Relaxed point defects in CdBe3Se4 (P21)

Each is one defect in a periodic cell, named by the atoms that it adds and removes. Nearby atoms may have rearranged, and its site needn't be the most stable one. Unless it was free, the lattice is the bulk crystal's, which may come from another functional.

As in place of one Se atom (AsBe48Cd16Se63, charge -1), loosely relaxed in r2SCAN+rVV10:
128
Lattice="-0.0178 0 13.1144 -0.0089 -12.429 6.5572 15.2028 0 0.0006" pbc="T T T"
Be 2.875 -0.002 0.608
Be 6.629 -0.019 0.552
Se 3.139 -0.884 2.634
Se 13.977 -0.544 2.597
Be 2.986 -3.097 2.706
Be 6.747 -3.145 2.712
Cd 14.195 -3.133 2.699
Se 6.696 -0.854 2.673
Be 10.314 -3.117 2.825
Se 10.339 -0.877 3.021
Se 4.857 -3.984 3.536
Be 4.882 -6.223 3.73
Be 4.866 -0.009 3.714
Be 8.443 -6.253 3.839
Be 12.202 -6.215 3.849
Be 8.447 -0.037 3.837
Cd 1.007 -6.251 3.875
Se 8.498 -3.958 3.882
Se 12.034 -3.983 3.929
Se 1.232 -3.64 3.964
Se 12.563 -7.099 5.847
Se 12.561 -0.877 5.843
Se 8.278 -7.099 5.901
Se 4.732 -6.709 5.95
Se 8.269 -0.882 5.901
Cd 4.745 -9.328 6.015
Be 8.562 -9.34 5.997
Be 12.318 -9.327 5.965
Cd 4.747 -3.101 6.004
Be 8.555 -3.12 6.003
Be 12.313 -3.099 5.957
Se 4.717 -0.487 5.953
Be 0.936 -9.334 6.113
Be 0.944 -3.092 6.091
Se 0.973 -0.888 6.333
Se 0.978 -7.102 6.352
Se 14.189 -10.197 6.79
Se 14.201 -3.982 6.763
Be 14.235 -12.415 7.034
Be 14.232 -6.203 7.019
Cd 10.432 -12.425 7.109
Be 2.875 -6.206 7.149
Be 6.62 -6.236 7.11
Cd 10.437 -6.219 7.108
Be 6.609 -0.013 7.105
Se 6.915 -10.21 7.202
Se 10.452 -9.809 7.154
Se 6.904 -3.995 7.207
Se 10.452 -3.598 7.154
Be 2.85 -0.003 7.158
Se 2.627 -10.207 7.256
Se 2.617 -3.984 7.257
Se 13.922 -6.73 9.13
Se 3.175 -7.072 9.161
Se 6.695 -7.064 9.231
Se 3.141 -0.884 9.194
Se 6.683 -0.849 9.23
Se 13.954 -0.54 9.15
Be 6.753 -9.366 9.268
Cd 14.313 -9.373 9.318
Be 2.968 -9.322 9.28
Cd 14.192 -3.162 9.252
Be 2.966 -3.117 9.272
Be 6.738 -3.141 9.267
Be 10.32 -9.34 9.388
Be 10.306 -3.113 9.381
Se 10.324 -7.092 9.579
Se 10.324 -0.871 9.57
Se 4.875 -10.202 10.074
Se 4.852 -3.977 10.095
Be 4.873 -6.218 10.279
Be 4.866 -0.012 10.29
Be 12.213 -12.417 10.386
Cd 1.013 -12.276 10.431
Se 8.499 -10.173 10.437
Cd 0.984 -6.357 10.415
Be 8.437 -6.25 10.398
Be 12.197 -6.209 10.397
Se 8.49 -3.954 10.436
Cd 0.991 -0.026 10.423
Be 8.433 -0.035 10.397
Be 12.2 -0.005 10.404
Se 12.047 -10.186 10.469
Se 12.022 -3.973 10.491
Se 1.22 -3.69 10.523
As 1.274 -9.774 10.555
Se 12.56 -7.097 12.404
Se 12.553 -0.878 12.413
Cd 4.687 -9.341 12.538
Be 12.314 -9.332 12.507
Se 8.263 -7.1 12.459
Se 4.711 -6.714 12.51
Be 12.302 -3.099 12.521
Se 8.268 -0.887 12.459
Se 4.718 -0.494 12.515
Be 0.937 -9.318 12.641
Be 8.543 -9.341 12.557
Be 0.934 -3.11 12.642
Cd 4.737 -3.109 12.568
Be 8.548 -3.125 12.559
Se 0.964 -7.078 12.941
Se 0.967 -0.886 12.897
Se 14.188 -3.983 13.334
Se 14.188 -10.205 13.351
Cd 10.423 -12.426 13.65
Be 14.234 -12.426 13.573
Cd 10.428 -6.221 13.649
Be 14.228 -6.201 13.583
Se 10.441 -9.811 13.707
Be 2.856 -6.212 13.72
Be 6.602 -6.24 13.663
Se 10.443 -3.601 13.714
Se 6.878 -10.203 13.751
Se 2.608 -3.988 13.821
Se 6.897 -3.999 13.766
Se 2.597 -10.211 13.856
Se 13.941 -6.735 15.716
Be 6.727 -9.365 15.816
Cd 14.163 -9.353 15.807
Be 2.969 -9.331 15.838
Se 3.141 -7.094 15.753
Se 6.676 -7.069 15.786
Be 10.298 -9.334 15.933
Se 10.316 -7.088 16.125
Se 4.845 -10.2 16.659
Se 8.481 -10.171 16.986
Se 12.013 -10.202 17.044
Se 1.2 -9.842 17.088

As in place of one Se atom (AsBe48Cd16Se63, charge +1), relaxed in r2SCAN+rVV10:
128
Lattice="-0.0178 0 13.1144 -0.0089 -12.429 6.5572 15.2028 0 0.0006" pbc="T T T"
Be 6.605 -0.033 0.54
Cd 10.424 -0.01 0.569
Se 3.145 -0.87 2.633
Se 13.939 -0.474 2.629
Be 6.732 -3.16 2.704
Be 2.983 -3.1 2.711
Cd 14.174 -3.102 2.719
Se 6.664 -0.871 2.656
Be 10.293 -3.172 2.82
Se 10.305 -0.943 3.015
Se 4.847 -3.983 3.541
Be 4.871 -6.217 3.737
Be 4.867 -0.008 3.73
Be 8.408 -0.067 3.798
Be 8.424 -6.254 3.851
Cd 1.023 -6.223 3.886
Be 12.223 -6.213 3.855
Se 8.48 -3.982 3.881
Se 12.03 -3.997 3.94
Be 12.153 -0.089 3.896
Cd 1.011 -0.034 3.884
Se 1.22 -3.613 3.973
Se 8.261 -7.099 5.912
Se 12.56 -7.092 5.864
Se 8.264 -0.899 5.873
Se 12.62 -0.943 5.865
Cd 4.701 -9.309 5.964
Be 12.335 -9.309 6.025
Se 4.717 -6.699 5.956
Cd 4.749 -3.098 6.007
Be 8.545 -3.136 5.993
Be 12.324 -3.149 5.983
Se 4.745 -0.479 5.963
Be 0.926 -9.313 6.146
Be 8.507 -9.329 6.055
Be 0.954 -3.107 6.11
Se 0.978 -7.094 6.354
Se 1.006 -0.883 6.361
Se 14.215 -4.003 6.798
Se 14.178 -10.167 6.921
Be 14.245 -6.219 7.025
Be 14.271 -0.013 7.025
Be 14.22 -12.402 7.051
Be 6.6 -6.219 7.113
Cd 10.416 -6.209 7.108
Cd 10.451 -0.106 7.063
Be 6.648 -0.016 7.107
Be 2.863 -12.419 7.161
Se 6.835 -10.216 7.17
Se 10.438 -9.813 7.156
Be 2.868 -6.207 7.162
Se 6.9 -3.988 7.211
Se 10.444 -3.595 7.157
Se 2.611 -10.197 7.274
Se 2.624 -3.985 7.269
Be 6.631 -9.344 9.197
Se 3.135 -7.079 9.193
Se 6.667 -7.054 9.22
Se 13.947 -6.735 9.159
Se 3.155 -0.869 9.193
Se 6.692 -0.844 9.231
Se 13.966 -0.496 9.164
Be 2.957 -9.306 9.27
Be 10.209 -9.308 9.349
Be 2.98 -3.1 9.271
Be 6.734 -3.139 9.27
Cd 14.184 -3.113 9.257
Be 10.299 -3.1 9.374
Cd 14.107 -9.331 9.455
Se 10.317 -7.075 9.579
Se 10.329 -0.834 9.557
Se 4.804 -10.195 10.108
Se 4.845 -3.979 10.098
Se 8.357 -10.186 10.284
Be 4.864 -6.216 10.288
Be 4.876 -0.005 10.287
Cd 1 -6.214 10.428
Be 8.426 -6.228 10.377
Be 12.193 -6.166 10.379
Se 8.49 -3.942 10.432
Be 8.432 -0.068 10.419
Cd 1.016 -0.03 10.439
Be 12.203 -0.023 10.424
Se 1.222 -9.845 10.55
Se 12.024 -3.947 10.486
Se 1.216 -3.605 10.531
As 11.764 -10.317 10.603
Be 8.521 -9.325 12.312
Be 12.723 -9.162 12.358
Se 8.265 -7.108 12.43
Se 12.637 -7.001 12.394
Se 12.544 -0.877 12.434
Se 4.729 -6.717 12.515
Be 12.302 -3.107 12.535
Se 8.265 -0.907 12.469
Se 4.701 -0.495 12.506
Cd 4.84 -9.336 12.588
Cd 4.744 -3.107 12.564
Be 8.552 -3.146 12.563
Be 1.038 -9.306 12.678
Be 0.946 -3.078 12.665
Se 10.682 -9.978 12.834
Se 1.006 -7.08 12.906
Se 0.954 -0.858 12.922
Se 14.32 -10.202 13.365
Se 14.209 -3.944 13.352
Cd 10.431 -6.286 13.615
Be 14.296 -6.147 13.592
Be 2.888 -12.423 13.722
Be 2.885 -6.203 13.719
Be 6.609 -6.237 13.661
Se 10.448 -3.661 13.716
Se 2.684 -10.194 13.837
Se 7.061 -10.215 13.756
Se 2.615 -3.98 13.824
Se 6.898 -4.008 13.761
Se 13.96 -6.709 15.71
Be 2.978 -9.314 15.844
Be 6.747 -9.327 15.798
Cd 14.21 -9.295 15.814
Se 3.136 -7.085 15.753
Se 6.677 -7.061 15.784
Se 10.32 -7.117 16.132
Be 10.278 -9.222 16.539
Se 4.866 -10.196 16.62
Se 8.442 -10.19 17.048
Se 12.08 -10.207 17.079
Se 1.205 -9.844 17.118

As in place of one Se atom (AsBe48Cd16Se63, charge +3), loosely relaxed in r2SCAN+rVV10:
128
Lattice="-0.0178 0 13.1144 -0.0089 -12.429 6.5572 15.2028 0 0.0006" pbc="T T T"
Be 14.219 -0.022 0.38
Be 6.648 0 0.587
Cd 10.429 -0.006 0.553
Se 13.794 -0.589 2.492
Cd 14.001 -3.246 2.616
Be 6.737 -3.113 2.714
Se 6.62 -0.824 2.699
Se 2.974 -0.236 2.743
Be 2.889 -3.623 2.767
Be 10.268 -3.12 2.838
Se 10.272 -0.882 3.024
Se 4.834 -3.941 3.589
Cd 0.945 -6.312 3.833
Be 4.896 -6.208 3.753
Be 8.435 -6.231 3.86
Be 12.159 -6.225 3.868
Se 8.456 -3.941 3.898
Cd 0.654 -0.746 3.933
Be 8.416 -0.017 3.866
Be 12.124 -0.036 3.868
Se 11.964 -4.002 3.984
Se 1.121 -3.609 3.977
Be 12.279 -9.312 5.93
Se 8.278 -7.09 5.911
Se 12.559 -7.101 5.861
Se 8.258 -0.868 5.915
Se 12.562 -0.897 5.856
Be 8.605 -9.321 6.005
Be 0.847 -9.238 5.953
Cd 5.005 -9.228 5.967
Se 4.736 -6.667 5.978
Be 8.55 -3.1 6.01
Be 12.284 -3.115 6.004
Se 4.731 -0.445 5.98
Cd 4.763 -3.059 6.072
Be 0.924 -3.154 6.198
Se 0.97 -7.063 6.329
Se 0.982 -0.9 6.44
Se 14.197 -10.231 6.653
Se 14.177 -4.007 6.821
Be 2.846 -12.395 7.017
Be 14.223 -6.225 7.031
Be 14.211 -0.023 7.045
Se 2.55 -10.15 7.092
Be 2.876 -6.213 7.14
Be 6.659 -6.187 7.131
Cd 10.425 -6.2 7.116
Cd 10.414 0 7.116
Se 10.486 -9.82 7.166
Se 6.909 -3.961 7.228
Se 10.432 -3.591 7.173
Be 2.899 -0.003 7.176
Be 6.637 0.001 7.15
Se 6.989 -10.202 7.259
Se 2.629 -4 7.283
Cd 14.055 -9.454 9.108
Se 3.179 -7.049 9.209
Se 6.736 -7.007 9.24
Se 13.999 -6.842 9.168
Se 3.14 -0.868 9.208
Se 13.93 -0.521 9.16
Be 6.943 -9.264 9.287
Be 3.446 -9.165 9.318
Be 2.982 -3.106 9.288
Be 6.758 -3.119 9.289
Cd 14.159 -3.134 9.29
Se 6.682 -0.833 9.258
As 1.736 -10.49 9.37
Be 10.357 -9.323 9.384
Be 10.295 -3.121 9.388
Se 10.348 -7.093 9.579
Se 10.302 -0.881 9.576
Se 4.857 -3.951 10.107
Se 5.131 -10.082 10.184
Be 4.93 -6.172 10.308
Be 4.873 -0.009 10.301
Be 4.935 -12.275 10.377
Cd 0.995 -6.263 10.417
Be 8.473 -6.214 10.425
Be 12.207 -6.246 10.408
Cd 0.973 -0.032 10.405
Be 8.431 -0.02 10.423
Be 12.152 -0.006 10.392
Se 8.589 -10.161 10.467
Se 12.056 -10.23 10.514
Se 12.02 -4.018 10.477
Se 8.495 -3.938 10.462
Se 1.222 -3.665 10.529
Se 12.548 -7.1 12.414
Se 12.523 -0.9 12.376
Be 12.288 -9.294 12.527
Se 8.267 -7.087 12.471
Se 4.736 -6.645 12.527
Be 12.271 -3.123 12.496
Se 8.252 -0.879 12.479
Se 4.719 -0.464 12.545
Be 8.585 -9.311 12.576
Cd 4.843 -9.219 12.644
Be 0.912 -3.119 12.643
Cd 4.8 -3.087 12.571
Be 8.559 -3.108 12.575
Se 0.977 -7.1 12.912
Se 0.959 -0.9 12.897
Be 0.869 -9.214 13.174
Se 14.212 -10.234 13.25
Se 14.183 -4.007 13.28
Be 14.202 -6.211 13.562
Se 10.464 -9.812 13.721
Be 2.891 -6.203 13.704
Be 6.636 -6.207 13.697
Cd 10.413 -6.203 13.675
Se 10.444 -3.594 13.73
Se 2.664 -10.196 13.762
Se 6.938 -10.199 13.8
Se 2.617 -3.97 13.795
Se 6.909 -3.974 13.795
Se 13.901 -6.738 15.689
Cd 14.081 -9.363 15.78
Be 2.996 -9.29 15.807
Be 6.746 -9.339 15.847
Se 3.14 -7.053 15.753
Se 6.669 -7.049 15.81
Be 10.271 -9.318 15.934
Se 10.294 -7.088 16.139
Se 4.827 -10.188 16.667
Se 8.478 -10.159 17.015
Se 11.98 -10.203 17.031
Se 1.196 -9.829 16.987

As in place of one Se atom (AsBe48Cd16Se63, atomic moments summing to 0.6 μB), relaxed in r2SCAN+rVV10:
128
Lattice="-0.0178 0 13.1144 -0.0089 -12.429 6.5572 15.2028 0 0.0006" pbc="T T T"
Be 14.236 0.001 0.439
Be 6.629 -0.02 0.547
Cd 10.44 -0.005 0.541
Se 3.133 -0.84 2.641
Se 13.91 -0.561 2.559
Cd 14.175 -3.168 2.697
Be 2.978 -3.08 2.713
Be 6.744 -3.145 2.709
Se 6.689 -0.854 2.668
Be 10.307 -3.122 2.825
Se 10.321 -0.882 3.015
Se 4.848 -3.971 3.536
Be 4.881 -6.214 3.731
Be 4.883 -0.004 3.728
Be 8.443 -6.251 3.843
Be 8.437 -0.037 3.839
Be 12.184 -0.005 3.848
Cd 1.006 -6.242 3.866
Be 12.196 -6.218 3.859
Se 8.492 -3.958 3.881
Se 12.023 -3.987 3.943
Se 1.222 -3.624 3.962
Se 8.274 -7.102 5.902
Se 12.567 -7.1 5.862
Se 8.268 -0.886 5.9
Se 12.564 -0.885 5.851
Cd 4.766 -9.32 5.995
Be 8.564 -9.34 5.998
Be 12.314 -9.324 5.975
Se 4.728 -6.701 5.956
Cd 4.753 -3.104 6.01
Be 8.555 -3.122 6
Be 12.312 -3.11 5.972
Se 4.723 -0.487 5.955
Be 0.949 -9.325 6.105
Be 0.935 -3.085 6.084
Se 0.983 -7.099 6.342
Se 0.976 -0.842 6.284
Se 14.206 -10.207 6.783
Se 14.206 -3.995 6.785
Be 14.247 -6.228 7.032
Be 2.875 -12.424 7.146
Be 2.869 -6.208 7.143
Be 6.623 -6.233 7.113
Cd 10.43 -6.219 7.107
Be 6.617 -0.017 7.11
Cd 10.428 -0.002 7.096
Se 2.641 -10.202 7.247
Se 6.916 -10.211 7.202
Se 10.456 -9.818 7.158
Se 6.907 -3.996 7.208
Se 10.45 -3.6 7.156
Se 2.609 -3.978 7.253
Se 13.962 -0.529 9.14
Se 3.152 -7.086 9.178
Se 6.691 -7.064 9.233
Se 13.975 -6.813 9.16
Se 3.136 -0.877 9.174
Se 6.682 -0.853 9.231
Cd 14.253 -9.474 9.312
Be 6.771 -9.358 9.26
Be 3.042 -9.34 9.257
Be 2.975 -3.108 9.261
Be 6.741 -3.145 9.267
Cd 14.179 -3.142 9.258
Be 10.316 -9.337 9.38
Be 10.307 -3.125 9.38
Se 10.332 -7.096 9.579
Se 10.323 -0.881 9.568
Se 4.901 -10.2 10.093
Se 4.846 -3.982 10.09
Cd 0.913 -12.37 10.341
Be 4.873 -6.223 10.29
Be 4.865 -0.01 10.279
Se 8.506 -10.175 10.438
Cd 1 -6.254 10.433
Be 8.44 -6.252 10.402
Be 12.212 -6.24 10.403
Se 8.492 -3.96 10.437
Cd 0.996 -0.024 10.419
Be 8.434 -0.038 10.396
Be 12.194 -0.005 10.39
Se 12.027 -10.205 10.495
Se 12.03 -4.003 10.481
Se 1.221 -3.638 10.523
As 1.329 -9.748 10.59
Se 12.553 -7.101 12.416
Se 12.549 -0.887 12.39
Be 12.3 -9.326 12.528
Se 8.263 -7.103 12.46
Se 4.713 -6.705 12.516
Be 12.298 -3.111 12.51
Se 8.264 -0.89 12.456
Se 4.717 -0.495 12.507
Cd 4.732 -9.324 12.561
Be 8.549 -9.34 12.558
Cd 4.747 -3.109 12.561
Be 8.55 -3.126 12.557
Be 0.921 -9.272 12.697
Be 0.937 -3.105 12.653
Se 0.963 -7.057 12.933
Se 0.97 -0.882 12.896
Se 14.189 -3.983 13.326
Se 14.186 -10.191 13.355
Be 14.23 -12.412 13.569
Be 14.214 -6.196 13.587
Be 2.855 -12.422 13.698
Se 10.441 -9.814 13.717
Be 2.866 -6.198 13.724
Be 6.61 -6.235 13.668
Cd 10.417 -6.219 13.661
Se 10.445 -3.601 13.712
Se 2.609 -10.199 13.835
Se 6.896 -10.208 13.76
Se 2.612 -3.974 13.827
Se 6.899 -3.997 13.765
Se 13.937 -6.73 15.718
Be 6.732 -9.359 15.82
Be 2.971 -9.315 15.839
Cd 14.156 -9.347 15.826
Se 3.142 -7.085 15.751
Se 6.675 -7.065 15.79
Be 10.295 -9.336 15.941
Se 10.315 -7.094 16.134
Se 4.843 -10.2 16.646
Se 8.48 -10.173 16.993
Se 12.012 -10.204 17.056
Se 1.205 -9.84 17.082

As in place of one Se atom (AsBe48Cd16Se63, charge +2, atomic moments summing to 0.6 μB), relaxed in r2SCAN+rVV10:
128
Lattice="-0.0178 0 13.1144 -0.0089 -12.429 6.5572 15.2028 0 0.0006" pbc="T T T"
Be 14.21 -0.016 0.422
Cd 10.429 -0.009 0.547
Be 2.851 -0.085 0.617
Be 6.637 -0.023 0.573
Se 3.204 -0.883 2.646
Se 13.908 -0.539 2.557
Be 6.758 -3.155 2.725
Cd 14.149 -3.176 2.68
Be 2.997 -3.132 2.722
Se 6.709 -0.862 2.682
Be 10.309 -3.12 2.827
Se 10.328 -0.878 3.02
Se 4.858 -3.988 3.557
Be 4.885 -6.223 3.729
Be 12.191 -6.219 3.847
Cd 0.943 -0.249 3.823
Be 4.929 -0.024 3.761
Cd 0.994 -6.234 3.863
Be 8.444 -6.243 3.853
Se 8.501 -3.958 3.89
Se 12.023 -3.99 3.941
Be 8.456 -0.032 3.858
Be 12.183 -0.008 3.856
Se 1.213 -3.619 3.962
Be 12.254 -9.31 5.925
Se 8.262 -7.098 5.91
Se 12.551 -7.095 5.85
Se 8.27 -0.883 5.909
Se 12.564 -0.88 5.855
Cd 4.896 -9.275 5.986
Be 8.567 -9.327 5.997
Se 4.71 -6.701 5.972
Cd 4.767 -3.103 6.023
Be 8.559 -3.119 6.003
Be 12.301 -3.109 5.97
Se 4.73 -0.482 5.97
Be 0.84 -9.287 6.061
Be 0.933 -3.112 6.1
Se 0.981 -0.864 6.335
Se 0.968 -7.093 6.352
Se 14.138 -10.228 6.679
Se 14.196 -3.986 6.786
Be 14.221 -6.208 7.011
Be 14.234 -0.017 7.022
Be 2.859 -6.193 7.137
Be 6.633 -6.216 7.131
Cd 10.416 -6.205 7.106
Be 6.629 -0.016 7.128
Cd 10.423 -0.003 7.108
Se 6.935 -10.214 7.242
Se 10.445 -9.818 7.155
Se 6.91 -3.988 7.218
Se 10.449 -3.594 7.158
Be 2.876 -0.023 7.155
Se 2.615 -3.978 7.26
Se 2.406 -10.254 7.432
Cd 14.056 -9.368 9.136
Se 13.957 -0.518 9.148
Se 3.193 -7.013 9.201
Se 6.707 -7.047 9.246
Se 13.951 -6.76 9.154
Se 3.135 -0.88 9.188
Se 6.677 -0.842 9.245
Be 6.847 -9.326 9.29
Be 3.355 -9.162 9.296
Be 2.977 -3.114 9.273
Be 6.755 -3.13 9.275
Cd 14.169 -3.137 9.263
Be 10.32 -9.32 9.377
Be 10.299 -3.118 9.378
Se 10.328 -7.087 9.575
Se 10.312 -0.879 9.573
As 1.398 -10.029 9.696
Se 5.004 -10.205 10.138
Se 4.859 -3.944 10.111
Be 4.926 -6.164 10.319
Be 4.861 -0.014 10.288
Cd 0.98 -6.254 10.395
Be 8.452 -6.231 10.416
Be 12.182 -6.217 10.412
Se 8.495 -3.949 10.447
Cd 0.989 -0.059 10.425
Be 8.429 -0.028 10.405
Be 12.175 -0.01 10.39
Se 8.544 -10.171 10.459
Se 12.035 -10.199 10.492
Se 12.022 -3.993 10.481
Se 1.217 -3.656 10.526
Se 12.546 -7.087 12.415
Se 12.533 -0.899 12.387
Be 12.278 -9.284 12.511
Se 8.263 -7.093 12.468
Se 4.728 -6.677 12.524
Be 12.284 -3.119 12.511
Se 8.251 -0.883 12.462
Se 4.693 -0.433 12.537
Cd 4.808 -9.264 12.589
Be 8.56 -9.322 12.571
Cd 4.752 -3.082 12.585
Be 8.55 -3.116 12.563
Be 0.929 -3.134 12.656
Se 0.976 -7.095 12.891
Se 0.949 -0.91 12.904
Be 0.865 -9.207 13.171
Se 14.2 -10.217 13.275
Se 14.184 -3.998 13.319
Be 14.206 -6.203 13.577
Se 10.45 -9.813 13.708
Be 2.885 -6.2 13.719
Be 6.625 -6.216 13.686
Cd 10.407 -6.204 13.672
Se 10.44 -3.595 13.718
Se 2.645 -10.206 13.788
Se 6.91 -10.209 13.786
Se 2.612 -3.988 13.827
Se 6.898 -3.982 13.776
Se 3.132 -7.08 15.75
Se 13.946 -6.754 15.706
Cd 14.141 -9.372 15.838
Be 2.987 -9.301 15.831
Be 6.74 -9.346 15.838
Se 6.678 -7.062 15.8
Be 10.274 -9.32 15.921
Se 10.308 -7.09 16.133
Se 4.828 -10.197 16.668
Se 8.476 -10.167 17.003
Se 11.984 -10.205 17.017
Se 1.238 -9.866 17.087
